Relaxed structures: Mo(110) on N-ended TaN(0001) (tungsten carbide structure)

The metal film is strained to fit the substrate, and the learned potential PET-MAD placed it. DFT then relaxed the substrate's upper half and the film's two nearest planes, with the rest of the film rigid.

The substrate's slab alone (30 N and 30 Ta atoms), relaxed in r2SCAN+rVV10:
60
Lattice="-4.3947 2.5373 0 -7.3246 -12.6865 0 0 0 26.431" pbc="T T F"
Ta -8.785 -10.152 5.5
Ta -10.25 -7.615 5.5
Ta -7.32 -7.615 5.5
Ta -8.785 -5.078 5.5
Ta -5.855 -5.078 5.5
Ta -7.32 -2.54 5.5
Ta -4.39 -2.54 5.5
Ta -5.855 -0.003 5.5
Ta -2.925 -0.003 5.5
Ta -4.39 2.534 5.5
N -7.325 -10.994 6.962
N -8.79 -8.457 6.962
N -5.86 -8.457 6.962
N -7.325 -5.92 6.962
N -4.395 -5.92 6.962
N -5.86 -3.382 6.962
N -2.93 -3.382 6.962
N -4.395 -0.845 6.962
N -1.465 -0.845 6.962
N -2.93 1.692 6.962
Ta -8.79 -10.149 8.377
Ta -5.86 -10.149 8.377
Ta -7.325 -7.612 8.377
Ta -4.395 -7.612 8.377
Ta -5.86 -5.075 8.377
Ta -2.93 -5.075 8.377
Ta -4.395 -2.537 8.377
Ta -1.465 -2.537 8.377
Ta -2.93 0 8.377
Ta 0 0 8.377
N -7.325 -10.995 9.774
N -8.79 -8.457 9.774
N -5.86 -8.457 9.774
N -7.325 -5.92 9.774
N -4.395 -5.92 9.774
N -5.86 -3.383 9.774
N -2.93 -3.383 9.774
N -4.395 -0.846 9.774
N -1.465 -0.846 9.774
N -2.93 1.692 9.774
Ta -8.788 -10.149 11.345
Ta -10.252 -7.612 11.345
Ta -7.323 -7.612 11.345
Ta -8.788 -5.074 11.345
Ta -5.858 -5.074 11.345
Ta -7.323 -2.537 11.345
Ta -4.393 -2.537 11.345
Ta -5.858 0 11.345
Ta -2.928 0 11.345
Ta -4.393 2.538 11.345
N -7.323 -10.995 12.383
N -8.787 -8.457 12.383
N -5.858 -8.457 12.383
N -7.323 -5.92 12.383
N -4.393 -5.92 12.383
N -5.858 -3.383 12.383
N -2.928 -3.383 12.383
N -4.393 -0.845 12.383
N -1.463 -0.845 12.383
N -2.928 1.692 12.383

The strained film alone (44 Mo atoms), relaxed in r2SCAN+rVV10:
44
Lattice="-4.3947 2.5373 0 -7.3246 -12.6865 0 0 0 26.431" pbc="T T F"
Mo -9.369 -10.693 14.715
Mo -6.705 -10.693 14.715
Mo -8.436 -8.156 14.715
Mo -5.773 -8.156 14.715
Mo -7.504 -5.619 14.715
Mo -4.841 -5.619 14.715
Mo -6.572 -3.081 14.715
Mo -3.909 -3.081 14.715
Mo -5.64 -0.544 14.715
Mo -2.976 -0.544 14.715
Mo -4.707 1.993 14.715
Mo -8.506 -11.958 16.885
Mo -10.237 -9.421 16.885
Mo -7.573 -9.421 16.885
Mo -9.305 -6.883 16.885
Mo -6.641 -6.883 16.885
Mo -3.978 -6.883 16.885
Mo -5.709 -4.346 16.885
Mo -3.045 -4.346 16.885
Mo -4.777 -1.809 16.885
Mo -2.113 -1.809 16.885
Mo -3.845 0.729 16.885
Mo -9.37 -10.687 19.129
Mo -6.706 -10.687 19.129
Mo -8.438 -8.15 19.129
Mo -5.774 -8.15 19.129
Mo -7.505 -5.612 19.129
Mo -4.842 -5.612 19.129
Mo -6.573 -3.075 19.129
Mo -3.91 -3.075 19.129
Mo -5.641 -0.538 19.129
Mo -2.978 -0.538 19.129
Mo -0.314 -0.538 19.129
Mo -8.504 -11.956 21.352
Mo -10.236 -9.418 21.352
Mo -7.572 -9.418 21.352
Mo -9.303 -6.881 21.352
Mo -6.64 -6.881 21.352
Mo -3.976 -6.881 21.352
Mo -5.708 -4.344 21.352
Mo -3.044 -4.344 21.352
Mo -4.775 -1.806 21.352
Mo -2.112 -1.806 21.352
Mo -3.843 0.731 21.352
